Relaxed structures from a DFT study of As substituting for Si at the Σ5 (001) twist grain boundary in diamond-cubic Si

They can include metastable forms and reference structures, such as a clean host or a free molecule. Learned potentials proposed many of the starting structures, and made any amorphous part.

A periodic cell (AsSi251, net moment 1 μB), relaxed in r2SCAN:
252
Lattice="8.6081 8.6081 0 -8.6081 8.6081 0 1.5371 -4.3035 33.903" pbc="T T T"
Si 1.137 3.515 0.178
Si 1.138 12.123 0.18
Si -6.323 10.16 0.418
Si 2.285 10.16 0.418
Si -2.653 10.711 0.688
Si 5.956 10.711 0.689
Si -1.785 5.957 0.91
Si -1.785 14.565 0.912
Si -3.619 7.391 1.306
Si 4.989 7.392 1.306
Si -7.925 8.695 1.305
Si 0.683 8.695 1.304
Si -5.452 5.955 1.698
Si 3.156 5.955 1.697
Si -4.587 10.709 1.92
Si 4.022 10.707 1.92
Si -0.915 1.557 2.189
Si -0.916 10.165 2.189
Si 0.238 3.516 2.428
Si 0.238 12.124 2.429
Si -6.946 7.288 2.923
Si 1.663 7.29 2.922
Si -1.322 5.188 3.044
Si -1.323 13.796 3.047
Si 3.604 4.065 3.057
Si -3.731 8.907 3.137
Si 4.878 8.906 3.139
Si 3.604 12.672 3.057
Si 1.771 3.251 4.251
Si -1.88 9.746 4.28
Si 6.731 9.745 4.282
Si 1.772 11.859 4.252
Si -3.239 4.716 4.357
Si 5.368 4.718 4.36
Si 0.051 6.456 4.378
Si 0.052 15.062 4.381
Si -5.385 8.111 4.457
Si 3.223 8.113 4.459
Si -6.132 9.989 5.633
Si 2.474 9.99 5.636
Si -2.548 2.941 5.689
Si -4.286 6.414 5.684
Si 4.322 6.417 5.687
Si -0.868 8.173 5.677
Si 7.744 8.172 5.68
Si -2.549 11.548 5.69
Si 0.885 4.774 5.773
Si 0.887 13.381 5.777
Si -2.598 7.324 7.033
Si 6.012 7.328 7.036
Si -4.341 10.758 7.014
Si 4.269 10.761 7.014
Si 0.83 0.483 7.056
Si -0.854 3.84 7.069
Si -5.974 5.576 7.093
Si 2.631 5.577 7.091
Si 0.822 9.092 7.053
Si -0.855 12.445 7.071
Si 3.441 3.85 8.428
Si -1.743 5.594 8.38
Si 6.865 5.594 8.379
Si -6.851 7.342 8.384
Si 1.747 7.343 8.378
Si -3.471 9.032 8.39
Si 5.138 9.04 8.392
Si 3.445 12.459 8.432
Si -0.018 2.152 8.477
Si -0.022 10.757 8.482
Si 0.008 6.455 9.708
Si 0.01 15.065 9.703
Si -1.764 1.27 9.794
Si 1.729 3.013 9.811
Si -3.456 4.757 9.76
Si 5.148 4.754 9.753
Si -5.153 8.176 9.797
Si 3.444 8.181 9.781
Si -1.77 9.864 9.795
Si 1.73 11.621 9.808
Si -2.639 3.029 11.092
Si 0.84 4.767 11.122
Si -0.839 8.123 11.134
Si 7.769 8.132 11.119
Si -2.654 11.625 11.08
Si 0.842 13.377 11.115
Si 2.581 1.278 11.155
Si -4.283 6.456 11.179
Si 4.307 6.46 11.154
Si 2.585 9.888 11.152
Si -0.899 3.831 12.42
Si -0.907 12.428 12.386
Si 0.847 0.434 12.511
Si 4.272 2.19 12.503
Si -6.075 5.664 12.505
Si 2.534 5.667 12.501
Si 6.1 7.237 12.511
Si 0.855 9.043 12.512
Si 4.283 10.795 12.495
Si -2.487 7.228 12.558
Si -3.229 9.108 13.737
Si 5.374 9.099 13.728
Si -0.064 2.15 13.82
Si 3.231 3.892 13.834
Si -0.066 10.765 13.805
Si 3.243 12.49 13.821
Si -1.778 5.36 13.943
Si 6.81 5.375 13.858
Si -6.739 7.475 13.91
Si 1.871 7.471 13.915
Si -3.612 4.545 15.135
Si 5.015 4.549 15.117
Si -4.886 8.313 15.056
Si 3.727 8.309 15.061
Si 1.323 12.031 15.126
Si 1.313 3.419 15.152
Si -1.679 1.311 15.276
Si -1.665 9.93 15.275
Si -0.231 13.731 15.607
Si -0.247 5.093 15.769
Si 0.91 -1.548 16.005
Si 0.912 7.05 16.01
Si -4.034 6.51 16.274
Si 4.585 6.496 16.277
Si -3.166 2.656 16.499
Si 5.445 2.663 16.492
Si -0.69 -0.094 16.899
Si 3.609 1.223 16.891
Si -0.687 8.523 16.894
Si 3.602 9.837 16.888
Si 1.77 2.65 17.29
Si 1.767 11.287 17.285
Si -5.964 6.512 17.51
Si 2.652 6.5 17.511
Si 6.325 7.027 17.791
Si -2.296 7.061 17.778
As 7.516 5.025 18.013
Si -1.151 5.097 18.02
Si 0.284 1.312 18.524
Si 0.292 9.933 18.513
Si -2.71 3.425 18.64
Si 5.853 3.387 18.664
Si 2.212 4.54 18.653
Si -5.111 8.319 18.729
Si 3.509 8.311 18.718
Si 2.211 13.171 18.664
Si 0.383 5.362 19.844
Si -3.259 7.482 19.873
Si 5.356 7.461 19.877
Si 0.427 13.999 19.935
Si -1.329 2.158 19.973
Si -4.628 3.9 19.96
Si 3.955 3.881 19.979
Si 1.86 9.109 20.049
Si -1.314 10.772 19.976
Si 1.851 0.499 20.064
Si 1.096 7.233 21.221
Si 1.126 -1.358 21.282
Si 2.93 2.185 21.319
Si -3.925 5.677 21.286
Si 4.674 5.664 21.287
Si 6.361 9.048 21.273
Si -2.253 9.063 21.273
Si 2.947 10.802 21.297
Si -0.485 3.833 21.375
Si -0.484 12.442 21.391
Si -5.697 6.467 22.638
Si 2.88 6.457 22.61
Si -0.555 8.142 22.632
Si -0.555 -0.461 22.652
Si 4.638 1.291 22.662
Si 1.247 3.032 22.722
Si -2.232 4.763 22.657
Si 6.371 4.763 22.663
Si 4.639 9.893 22.652
Si 1.263 11.635 22.716
Si 0.347 1.272 24.005
Si -3.114 3.026 24.004
Si 5.492 3.029 24.011
Si -6.52 4.761 24.05
Si 2.081 4.762 24.05
Si -1.392 6.462 24.035
Si 7.213 6.46 24.041
Si -4.842 8.182 24.017
Si 3.748 8.174 23.994
Si 0.354 9.871 23.995
Si 2.053 0.434 25.393
Si -1.382 2.155 25.357
Si -4.81 3.878 25.408
Si 3.794 3.88 25.409
Si 0.339 5.61 25.378
Si 8.949 5.607 25.377
Si -3.121 7.318 25.372
Si 5.472 7.315 25.36
Si 2.052 9.038 25.39
Si -1.375 10.761 25.351
Si 1.193 -1.296 26.737
Si -2.269 0.431 26.709
Si -0.52 3.883 26.728
Si 8.09 3.88 26.725
Si 1.194 7.311 26.739
Si -2.257 9.043 26.714
Si 2.907 2.16 26.768
Si -3.94 5.605 26.753
Si 4.665 5.606 26.753
Si 2.908 10.766 26.765
Si -0.553 -0.45 28.064
Si 4.647 1.284 28.107
Si 1.178 3.046 28.125
Si -2.217 4.746 28.119
Si 6.391 4.745 28.115
Si -5.681 6.459 28.075
Si 2.926 6.458 28.078
Si -0.547 8.16 28.07
Si 4.644 9.89 28.109
Si 1.18 11.653 28.123
Si 0.271 1.278 29.4
Si 0.276 9.888 29.404
Si 3.765 -0.45 29.453
Si -3.106 3.023 29.455
Si 5.503 3.024 29.454
Si -6.521 4.782 29.476
Si 2.086 4.781 29.479
Si -1.352 6.463 29.502
Si 7.255 6.461 29.499
Si 3.763 8.157 29.456
Si 2.013 0.477 30.733
Si 2.015 9.085 30.738
Si -1.415 2.118 30.811
Si 7.194 2.119 30.811
Si -4.825 3.862 30.835
Si 3.783 3.862 30.835
Si -3.148 7.25 30.825
Si 5.461 7.248 30.825
Si 0.434 -2.92 30.883
Si 0.434 5.689 30.886
Si -2.456 0.419 32.148
Si 2.854 2.151 32.133
Si -0.321 3.81 32.052
Si 8.288 3.811 32.052
Si -2.456 9.029 32.148
Si 2.856 10.76 32.136
Si -3.818 5.442 32.23
Si 4.79 5.441 32.23
Si 1.138 -1.05 32.261
Si 1.138 7.559 32.264
Si -1.971 4.603 33.377
Si 6.638 4.603 33.378
Si -0.695 -0.236 33.454
Si 4.233 0.884 33.463
Si -0.696 8.373 33.455
Si 4.234 9.492 33.464
Si 1.243 2.988 33.587
Si 1.242 11.596 33.588

A periodic cell (AsSi251, net moment 1 μB), relaxed in r2SCAN:
252
Lattice="8.6081 8.6081 0 -8.6081 8.6081 0 1.5371 -4.3035 33.903" pbc="T T T"
Si 1.136 3.515 0.174
Si 1.136 12.124 0.176
Si -6.326 10.16 0.412
Si 2.285 10.162 0.414
Si -2.656 10.712 0.681
Si 5.954 10.712 0.685
Si -1.787 5.958 0.905
Si -1.788 14.566 0.907
Si -3.621 7.393 1.301
Si 4.987 7.394 1.304
Si -7.928 8.697 1.301
Si 0.681 8.699 1.298
Si -5.455 5.958 1.692
Si 3.152 5.959 1.693
Si -4.591 10.713 1.911
Si 4.021 10.712 1.917
Si -0.918 1.559 2.187
Si -0.919 10.168 2.183
Si 0.235 3.519 2.424
Si 0.234 12.128 2.425
Si -6.949 7.291 2.918
Si 1.66 7.297 2.916
Si -1.325 5.193 3.041
Si -1.327 13.8 3.043
Si 3.6 4.069 3.051
Si -3.739 8.912 3.13
Si 4.875 8.911 3.136
Si 3.602 12.679 3.053
Si 1.767 3.258 4.247
Si 1.768 11.869 4.247
Si -1.892 9.755 4.271
Si 6.724 9.754 4.28
Si -3.243 4.729 4.355
Si 5.362 4.726 4.356
Si 0.046 6.467 4.371
Si 0.046 15.07 4.377
Si -5.391 8.119 4.453
Si 3.216 8.122 4.455
Si -6.138 9.997 5.629
Si 2.466 10.002 5.629
Si -2.556 2.953 5.686
Si -4.289 6.427 5.686
Si 4.315 6.426 5.684
Si -0.882 8.185 5.666
Si 7.739 8.182 5.677
Si -2.556 11.557 5.685
Si 0.882 4.787 5.764
Si 0.882 13.391 5.773
Si -2.603 7.343 7.038
Si 6.004 7.341 7.032
Si 0.802 9.109 7.036
Si -4.348 10.768 7.011
Si 4.256 10.776 7.011
Si 0.823 0.495 7.052
Si -0.859 3.859 7.058
Si -5.98 5.589 7.09
Si 2.622 5.589 7.088
Si -0.863 12.458 7.066
Si 3.433 3.858 8.425
Si -1.749 5.607 8.378
Si 6.859 5.607 8.374
Si -6.854 7.355 8.381
Si 1.721 7.363 8.354
Si -3.474 9.055 8.399
Si 5.128 9.055 8.384
Si 3.432 12.473 8.436
Si -0.022 2.175 8.464
Si -0.031 10.772 8.479
Si 5.14 4.77 9.746
Si 0 6.471 9.705
Si 3.408 8.209 9.75
Si 0.003 15.081 9.697
Si -1.771 1.298 9.776
Si 1.722 3.023 9.811
Si -3.462 4.768 9.758
Si -5.157 8.188 9.798
Si -1.772 9.894 9.81
Si 1.711 11.639 9.815
Si -2.646 3.043 11.093
Si 0.836 4.782 11.12
Si 4.26 6.487 11.102
Si -0.847 8.137 11.135
Si 7.768 8.165 11.088
Si 2.572 9.904 11.15
Si -2.658 11.662 11.105
Si 0.828 13.403 11.128
Si 2.573 1.287 11.159
Si -4.287 6.465 11.177
Si -0.9 3.84 12.416
Si 6.032 7.313 12.391
Si -0.907 12.448 12.43
Si 0.843 0.432 12.517
Si 4.271 2.194 12.509
Si -6.075 5.674 12.508
Si 2.53 5.685 12.498
Si 0.846 9.057 12.511
Si 4.271 10.81 12.495
Si -2.491 7.23 12.558
Si -3.245 9.102 13.743
Si 5.374 9.116 13.714
Si -0.048 2.165 13.814
Si 3.263 3.916 13.828
Si -0.069 10.769 13.831
Si 3.238 12.502 13.831
Si -1.777 5.362 13.945
Si -6.759 7.46 13.924
Si 1.87 7.486 13.915
As 6.882 5.466 13.965
Si 1.339 3.43 15.149
Si -3.606 4.539 15.14
Si -4.902 8.305 15.066
Si 3.735 8.311 15.052
Si 5.024 4.558 15.162
Si 1.352 11.987 15.159
Si -1.659 1.308 15.263
Si -1.675 9.918 15.28
Si -0.235 5.094 15.765
Si -0.21 13.585 15.895
Si 0.886 -1.615 16.012
Si 0.917 7.054 16.011
Si -4.035 6.501 16.281
Si 4.598 6.52 16.288
Si -3.149 2.644 16.496
Si 5.462 2.655 16.513
Si -0.681 -0.104 16.888
Si 3.62 1.215 16.898
Si -0.688 8.515 16.9
Si 3.634 9.81 16.901
Si 1.786 2.648 17.288
Si 1.798 11.241 17.305
Si -5.967 6.496 17.516
Si 2.657 6.497 17.51
Si -2.293 7.048 17.781
Si 6.339 7.039 17.794
Si -1.136 5.089 18.018
Si 7.483 5.077 18.103
Si 0.298 1.304 18.51
Si 0.296 9.913 18.523
Si -2.691 3.413 18.637
Si 5.909 3.41 18.664
Si 2.234 4.534 18.652
Si -5.103 8.302 18.728
Si 3.52 8.295 18.732
Si 2.224 13.142 18.663
Si 0.399 5.35 19.843
Si -3.253 7.465 19.876
Si 5.364 7.458 19.883
Si 0.413 13.96 19.899
Si -1.313 2.144 19.966
Si -4.611 3.879 19.956
Si 3.988 3.876 19.968
Si -1.309 10.753 19.985
Si 1.858 0.487 20.056
Si 1.866 9.092 20.053
Si 1.117 -1.384 21.249
Si 1.109 7.216 21.225
Si 2.95 2.177 21.302
Si -3.919 5.658 21.283
Si 4.692 5.654 21.289
Si -2.241 9.04 21.276
Si 6.369 9.043 21.273
Si 2.959 10.786 21.297
Si -0.473 3.82 21.369
Si -0.466 12.419 21.398
Si -0.546 -0.478 22.64
Si -5.704 6.448 22.62
Si 2.895 6.444 22.611
Si -0.544 8.123 22.634
Si 4.646 1.275 22.656
Si 1.265 3.021 22.71
Si -2.223 4.748 22.654
Si 6.385 4.746 22.664
Si 4.648 9.883 22.654
Si 1.276 11.617 22.72
Si 0.359 1.258 23.991
Si -3.106 3.016 24.003
Si 5.501 3.014 24.008
Si -6.513 4.748 24.048
Si 2.092 4.749 24.046
Si -1.384 6.446 24.034
Si 7.222 6.448 24.037
Si -4.845 8.164 24.002
Si 3.757 8.162 23.994
Si 0.364 9.855 23.994
Si -1.369 2.143 25.348
Si -1.367 10.747 25.347
Si 2.059 0.422 25.386
Si -4.802 3.868 25.406
Si 3.803 3.867 25.406
Si 0.348 5.596 25.375
Si 8.956 5.596 25.374
Si -3.121 7.303 25.361
Si 5.481 7.303 25.358
Si 2.061 9.025 25.39
Si 1.199 -1.306 26.732
Si -2.26 0.422 26.702
Si -0.513 3.87 26.723
Si 8.095 3.869 26.721
Si 1.2 7.299 26.736
Si -2.256 9.03 26.705
Si 2.913 2.149 26.763
Si -3.935 5.596 26.751
Si 4.671 5.595 26.75
Si 2.914 10.757 26.762
Si -0.547 -0.459 28.06
Si 4.652 1.274 28.102
Si 1.184 3.036 28.121
Si -2.211 4.737 28.114
Si 6.397 4.736 28.111
Si 2.932 6.449 28.074
Si -5.677 6.451 28.072
Si -0.545 8.149 28.063
Si 4.651 9.882 28.103
Si 1.184 11.644 28.119
Si 3.768 -0.458 29.45
Si 0.275 1.27 29.397
Si 5.506 3.016 29.45
Si 0.277 9.879 29.398
Si -3.102 3.016 29.45
Si -6.519 4.775 29.472
Si 2.09 4.773 29.475
Si -1.349 6.455 29.498
Si 7.259 6.454 29.495
Si 3.768 8.15 29.45
Si 2.016 0.471 30.73
Si 2.017 9.079 30.731
Si -1.413 2.112 30.807
Si 7.196 2.113 30.806
Si -4.823 3.857 30.83
Si 3.786 3.856 30.832
Si -3.145 7.243 30.821
Si 5.464 7.243 30.82
Si 0.437 -2.925 30.88
Si 0.437 5.683 30.881
Si -0.321 3.806 32.048
Si 8.287 3.807 32.049
Si -2.456 0.416 32.144
Si 2.854 2.148 32.13
Si -2.456 9.025 32.144
Si 2.854 10.757 32.13
Si -3.819 5.438 32.225
Si 4.79 5.438 32.226
Si 1.138 -1.053 32.257
Si 1.139 7.556 32.259
Si -0.695 -0.236 33.45
Si -1.971 4.602 33.371
Si 6.638 4.603 33.374
Si -0.695 8.373 33.45
Si 4.233 0.882 33.46
Si 4.233 9.491 33.459
Si 1.243 2.987 33.583
Si 1.242 11.595 33.584

A periodic cell (Si252), relaxed in r2SCAN:
252
Lattice="8.6081 8.6081 0 -8.6081 8.6081 0 1.5371 -4.3035 33.903" pbc="T T T"
Si 1.141 3.512 0.179
Si 1.141 12.12 0.179
Si -6.318 10.158 0.418
Si 2.29 10.158 0.418
Si -2.648 10.709 0.689
Si 5.96 10.709 0.689
Si -1.781 5.954 0.911
Si -1.781 14.562 0.911
Si -3.615 7.389 1.307
Si 4.993 7.389 1.307
Si -7.92 8.693 1.305
Si 0.688 8.693 1.305
Si -5.448 5.953 1.698
Si 3.16 5.953 1.698
Si -4.581 10.706 1.921
Si 4.027 10.706 1.921
Si -0.911 1.555 2.191
Si -0.911 10.163 2.191
Si 0.243 3.514 2.43
Si 0.242 12.123 2.43
Si -6.941 7.287 2.925
Si 1.667 7.287 2.925
Si -1.318 5.187 3.048
Si -1.318 13.795 3.047
Si 3.609 4.063 3.059
Si -3.725 8.905 3.14
Si 4.883 8.905 3.14
Si 3.609 12.671 3.059
Si 1.776 3.25 4.255
Si -1.873 9.744 4.284
Si 6.735 9.744 4.284
Si 1.776 11.858 4.255
Si -3.235 4.717 4.362
Si 5.374 4.717 4.362
Si 0.057 6.453 4.383
Si 0.056 15.061 4.383
Si -5.38 8.112 4.461
Si 3.227 8.112 4.462
Si -6.128 9.989 5.64
Si 2.48 9.99 5.64
Si -2.544 2.94 5.693
Si -4.28 6.416 5.691
Si 4.328 6.416 5.691
Si -0.86 8.172 5.684
Si 7.748 8.172 5.684
Si -2.543 11.548 5.693
Si 0.892 4.773 5.78
Si 0.891 13.381 5.78
Si -2.591 7.328 7.041
Si 6.017 7.328 7.041
Si -4.335 10.76 7.02
Si 4.273 10.76 7.02
Si 0.832 0.483 7.062
Si -0.85 3.838 7.075
Si -5.971 5.577 7.097
Si 2.638 5.577 7.097
Si 0.832 9.091 7.062
Si -0.85 12.446 7.075
Si 3.448 3.852 8.437
Si -1.737 5.595 8.385
Si 6.871 5.595 8.385
Si -6.848 7.342 8.39
Si 1.76 7.342 8.39
Si -3.464 9.039 8.4
Si 5.144 9.039 8.4
Si 3.448 12.46 8.437
Si -0.017 2.151 8.488
Si -0.017 10.759 8.488
Si 0.013 6.459 9.712
Si 0.013 15.067 9.712
Si -1.764 1.267 9.81
Si 1.733 3.014 9.815
Si -3.452 4.757 9.763
Si 5.156 4.757 9.763
Si -5.148 8.178 9.8
Si 3.46 8.178 9.8
Si -1.764 9.876 9.81
Si 1.733 11.623 9.815
Si -2.641 3.032 11.103
Si 0.846 4.772 11.124
Si -0.836 8.127 11.137
Si 7.772 8.127 11.138
Si -2.641 11.641 11.103
Si 0.846 13.38 11.125
Si 2.588 1.281 11.159
Si -4.276 6.457 11.18
Si 4.332 6.457 11.18
Si 2.588 9.889 11.158
Si -0.895 3.837 12.42
Si -0.895 12.445 12.42
Si 0.856 0.438 12.516
Si 4.277 2.193 12.509
Si -6.068 5.67 12.507
Si 2.54 5.669 12.507
Si 0.856 9.046 12.515
Si 4.276 10.801 12.509
Si -2.484 7.228 12.56
Si 6.124 7.228 12.56
Si -3.231 9.106 13.738
Si 5.376 9.106 13.739
Si -0.06 2.156 13.816
Si 3.23 3.892 13.838
Si -0.06 10.764 13.816
Si 3.231 12.501 13.838
Si -1.78 5.36 13.945
Si 6.829 5.36 13.946
Si -6.738 7.474 13.916
Si 1.869 7.473 13.915
Si -3.613 4.547 15.141
Si 4.995 4.546 15.14
Si -4.886 8.313 15.06
Si 3.72 8.313 15.06
Si 1.314 3.422 15.152
Si 1.313 12.031 15.152
Si -1.671 1.322 15.275
Si -1.67 9.93 15.275
Si -0.246 5.096 15.769
Si -0.247 13.703 15.771
Si 0.908 -1.554 16.009
Si 0.909 7.055 16.009
Si -4.03 6.512 16.279
Si 4.578 6.512 16.278
Si -3.163 2.657 16.502
Si 5.446 2.658 16.501
Si -0.69 -0.082 16.894
Si 3.613 1.222 16.892
Si -0.69 8.525 16.894
Si 3.612 9.829 16.893
Si 1.778 2.656 17.288
Si 1.778 11.264 17.288
Si -5.963 6.51 17.511
Si 2.646 6.51 17.512
Si -2.293 7.061 17.781
Si 6.315 7.061 17.78
Si -1.144 5.098 18.021
Si 7.464 5.099 18.022
Si 0.289 1.32 18.516
Si 0.289 9.928 18.516
Si -2.702 3.425 18.64
Si 5.906 3.425 18.64
Si 2.226 4.545 18.649
Si 2.226 13.153 18.648
Si -5.106 8.314 18.725
Si 3.503 8.314 18.726
Si 0.393 5.36 19.842
Si 0.393 13.968 19.843
Si -3.258 7.477 19.874
Si 5.351 7.476 19.874
Si -1.322 2.158 19.97
Si -4.621 3.89 19.956
Si 3.987 3.89 19.956
Si -1.322 10.766 19.97
Si 1.853 0.499 20.052
Si 1.853 9.108 20.052
Si 1.099 -1.379 21.222
Si 1.099 7.229 21.221
Si 2.948 2.191 21.295
Si -3.928 5.669 21.28
Si 4.681 5.669 21.28
Si -2.25 9.055 21.27
Si 6.358 9.055 21.27
Si 2.948 10.799 21.295
Si -0.48 3.833 21.37
Si -0.48 12.44 21.371
Si -0.553 -0.472 22.63
Si -5.722 6.456 22.607
Si 2.886 6.456 22.606
Si -0.553 8.136 22.629
Si 4.639 1.286 22.652
Si 1.261 3.032 22.706
Si -2.232 4.76 22.652
Si 6.377 4.76 22.652
Si 4.639 9.895 22.652
Si 1.261 11.639 22.706
Si 0.355 1.265 23.984
Si -3.113 3.026 24.001
Si 5.495 3.026 24.001
Si -6.522 4.759 24.043
Si 2.086 4.76 24.043
Si -1.392 6.458 24.031
Si 7.216 6.458 24.031
Si -4.857 8.172 23.992
Si 3.75 8.173 23.991
Si 0.355 9.873 23.984
Si -1.374 2.151 25.343
Si -1.374 10.758 25.343
Si 2.052 0.43 25.383
Si -4.81 3.877 25.402
Si 3.798 3.877 25.402
Si 0.341 5.606 25.371
Si 8.949 5.606 25.371
Si -3.132 7.312 25.355
Si 5.476 7.312 25.354
Si 2.052 9.038 25.383
Si 1.195 -1.299 26.731
Si -2.263 0.429 26.7
Si -0.517 3.877 26.72
Si 8.091 3.877 26.72
Si -3.941 5.603 26.748
Si 4.667 5.603 26.748
Si 1.194 7.309 26.731
Si -2.263 9.038 26.7
Si 2.909 2.156 26.76
Si 2.909 10.765 26.76
Si -0.551 -0.452 28.06
Si 4.648 1.281 28.101
Si 1.181 3.042 28.119
Si -2.215 4.743 28.111
Si 6.393 4.742 28.111
Si -5.681 6.457 28.071
Si 2.927 6.457 28.071
Si -0.551 8.156 28.06
Si 4.648 9.889 28.101
Si 1.181 11.65 28.119
Si 3.767 -0.454 29.45
Si 0.274 1.275 29.397
Si -3.103 3.02 29.45
Si 5.505 3.02 29.45
Si 3.767 8.155 29.45
Si 0.275 9.883 29.397
Si -6.519 4.779 29.473
Si 2.089 4.779 29.473
Si -1.351 6.459 29.496
Si 7.258 6.458 29.496
Si 2.016 0.474 30.732
Si 2.016 9.082 30.732
Si -1.413 2.116 30.808
Si 7.195 2.116 30.808
Si -4.823 3.86 30.832
Si 3.785 3.86 30.832
Si -3.145 7.246 30.822
Si 5.463 7.246 30.822
Si 0.436 -2.922 30.881
Si 0.436 5.686 30.881
Si -2.452 0.417 32.147
Si 2.857 2.149 32.132
Si -0.318 3.807 32.051
Si 8.29 3.807 32.05
Si -2.452 9.025 32.147
Si 2.857 10.757 32.132
Si -3.815 5.438 32.229
Si 4.793 5.438 32.229
Si 1.142 -1.052 32.26
Si 1.142 7.556 32.26
Si -1.967 4.601 33.377
Si 6.641 4.601 33.377
Si -0.692 -0.238 33.454
Si 4.236 0.882 33.463
Si -0.692 8.37 33.454
Si 4.236 9.49 33.463
Si 1.246 2.986 33.586
Si 1.246 11.594 33.586
